Relaxed structures: Ca2RhPt3

Shear strain was applied to Ca2RhPt3 between [1-100] and [0001]. The strain is the decrease of the right angle between them, in hundredths of a radian. Indices refer to the conventional cell of the ordered crystal (R-3m). On the cubic axes of the simpler crystal in which Rh and Pt aren't told apart, [0001] is of the type <111> and [1-100] is of the type <211>. Only the atoms relaxed in the strained cells.

Ca2RhPt3 (R-3m), relaxed in rev-vdW-DF2 (VASP):
{"group": "R-3m", "cell": {"a": 5.39, "c": 13.134}, "sites": [["Ca", "6c", 0, 0, 0.3742], ["Pt", "9d", 0, 0.5, 0.5], ["Rh", "3a", 0, 0, 0]]}

Ca2RhPt3 (R-3m), relaxed in MS-B86bl (VASP):
{"group": "R-3m", "cell": {"a": 5.38, "c": 13.18}, "sites": [["Ca", "6c", 0, 0, 0.3746], ["Pt", "9d", 0, 0.5, 0.5], ["Rh", "3a", 0, 0, 0]]}

Ca2RhPt3 (R-3m), +2.25% shear strain between [1-100] and [0001], relaxed in r2SCAN (our DFT code):
{"group": "C2/m", "cell": {"a": 9.329, "b": 5.386, "c": 5.315, "beta": 124.51}, "sites": [["Ca", "4i", 0.1262, 0.5, 0.8772], ["Pt", "2c", 0, 0, 0.5], ["Pt", "4f", 0.25, 0.25, 0.5], ["Rh", "2a", 0, 0, 0]]}

Ca2RhPt3 (R-3m), +2.25% shear strain between [1-100] and [0001], relaxed in PBEsol (our DFT code):
{"group": "C2/m", "cell": {"a": 9.271, "b": 5.352, "c": 5.281, "beta": 124.52}, "sites": [["Ca", "4i", 0.1262, 0.5, 0.8773], ["Pt", "2c", 0, 0, 0.5], ["Pt", "4f", 0.25, 0.25, 0.5], ["Rh", "2a", 0, 0, 0]]}

Ca2RhPt3 (R-3m), +2.25% shear strain between [1-100] and [0001], relaxed in rev-vdW-DF2 (VASP):
{"group": "C2/m", "cell": {"a": 9.336, "b": 5.39, "c": 5.314, "beta": 124.55}, "sites": [["Ca", "4i", 0.1262, 0.5, 0.8774], ["Pt", "2c", 0, 0, 0.5], ["Pt", "4f", 0.25, 0.25, 0.5], ["Rh", "2a", 0, 0, 0]]}

Ca2RhPt3 (R-3m), +2.25% shear strain between [1-100] and [0001], relaxed in MS-B86bl (VASP):
{"group": "C2/m", "cell": {"a": 9.319, "b": 5.38, "c": 5.324, "beta": 124.4}, "sites": [["Ca", "4i", 0.1256, 0.5, 0.8763], ["Pt", "2c", 0, 0, 0.5], ["Pt", "4f", 0.25, 0.25, 0.5], ["Rh", "2a", 0, 0, 0]]}

Ca2RhPt3 (R-3m), +2.25% shear strain between [1-100] and [0001], relaxed in HSE06 (our DFT code):
{"group": "C2/m", "cell": {"a": 9.329, "b": 5.386, "c": 5.314, "beta": 124.51}, "sites": [["Ca", "4i", 0.1262, 0.5, 0.8772], ["Pt", "2c", 0, 0, 0.5], ["Pt", "4f", 0.25, 0.25, 0.5], ["Rh", "2a", 0, 0, 0]]}

Ca2RhPt3 (R-3m), +4.5% shear strain between [1-100] and [0001], relaxed in r2SCAN (our DFT code):
{"group": "C2/m", "cell": {"a": 9.331, "b": 5.386, "c": 5.258, "beta": 123.65}, "sites": [["Ca", "4i", 0.1266, 0.5, 0.8773], ["Pt", "2c", 0, 0, 0.5], ["Pt", "4f", 0.25, 0.25, 0.5], ["Rh", "2a", 0, 0, 0]]}

Ca2RhPt3 (R-3m), +4.5% shear strain between [1-100] and [0001], relaxed in PBEsol (our DFT code):
{"group": "C2/m", "cell": {"a": 9.273, "b": 5.352, "c": 5.224, "beta": 123.65}, "sites": [["Ca", "4i", 0.1265, 0.5, 0.8774], ["Pt", "2c", 0, 0, 0.5], ["Pt", "4f", 0.25, 0.25, 0.5], ["Rh", "2a", 0, 0, 0]]}

Ca2RhPt3 (R-3m), +4.5% shear strain between [1-100] and [0001], relaxed in rev-vdW-DF2 (VASP):
{"group": "C2/m", "cell": {"a": 9.338, "b": 5.39, "c": 5.257, "beta": 123.68}, "sites": [["Ca", "4i", 0.1266, 0.5, 0.8774], ["Pt", "2c", 0, 0, 0.5], ["Pt", "4f", 0.25, 0.25, 0.5], ["Rh", "2a", 0, 0, 0]]}

Ca2RhPt3 (R-3m), +4.5% shear strain between [1-100] and [0001], relaxed in MS-B86bl (VASP):
{"group": "C2/m", "cell": {"a": 9.321, "b": 5.38, "c": 5.267, "beta": 123.53}, "sites": [["Ca", "4i", 0.1259, 0.5, 0.8764], ["Pt", "2c", 0, 0, 0.5], ["Pt", "4f", 0.25, 0.25, 0.5], ["Rh", "2a", 0, 0, 0]]}

Ca2RhPt3 (R-3m), +4.5% shear strain between [1-100] and [0001], relaxed in HSE06 (our DFT code):
{"group": "C2/m", "cell": {"a": 9.331, "b": 5.386, "c": 5.257, "beta": 123.65}, "sites": [["Ca", "4i", 0.1268, 0.5, 0.8773], ["Pt", "2c", 0, 0, 0.5], ["Pt", "4f", 0.25, 0.25, 0.5], ["Rh", "2a", 0, 0, 0]]}

Ca2RhPt3 (R-3m), +6.75% shear strain between [1-100] and [0001], relaxed in r2SCAN (our DFT code):
{"group": "C2/m", "cell": {"a": 9.334, "b": 5.386, "c": 5.201, "beta": 122.78}, "sites": [["Ca", "4i", 0.127, 0.5, 0.8773], ["Pt", "2c", 0, 0, 0.5], ["Pt", "4f", 0.25, 0.25, 0.5], ["Rh", "2a", 0, 0, 0]]}

Ca2RhPt3 (R-3m), +6.75% shear strain between [1-100] and [0001], relaxed in PBEsol (our DFT code):
{"group": "C2/m", "cell": {"a": 9.276, "b": 5.352, "c": 5.168, "beta": 122.79}, "sites": [["Ca", "4i", 0.1269, 0.5, 0.8774], ["Pt", "2c", 0, 0, 0.5], ["Pt", "4f", 0.25, 0.25, 0.5], ["Rh", "2a", 0, 0, 0]]}

Ca2RhPt3 (R-3m), +6.75% shear strain between [1-100] and [0001], relaxed in rev-vdW-DF2 (VASP):
{"group": "C2/m", "cell": {"a": 9.341, "b": 5.39, "c": 5.2, "beta": 122.82}, "sites": [["Ca", "4i", 0.1269, 0.5, 0.8775], ["Pt", "2c", 0, 0, 0.5], ["Pt", "4f", 0.25, 0.25, 0.5], ["Rh", "2a", 0, 0, 0]]}

Ca2RhPt3 (R-3m), +6.75% shear strain between [1-100] and [0001], relaxed in MS-B86bl (VASP):
{"group": "C2/m", "cell": {"a": 9.324, "b": 5.38, "c": 5.21, "beta": 122.66}, "sites": [["Ca", "4i", 0.1261, 0.5, 0.8767], ["Pt", "2c", 0, 0, 0.5], ["Pt", "4f", 0.25, 0.25, 0.5], ["Rh", "2a", 0, 0, 0]]}

Ca2RhPt3 (R-3m), +6.75% shear strain between [1-100] and [0001], relaxed in HSE06 (our DFT code):
{"group": "C2/m", "cell": {"a": 9.334, "b": 5.386, "c": 5.2, "beta": 122.78}, "sites": [["Ca", "4i", 0.1273, 0.5, 0.8775], ["Pt", "2c", 0, 0, 0.5], ["Pt", "4f", 0.25, 0.25, 0.5], ["Rh", "2a", 0, 0, 0]]}
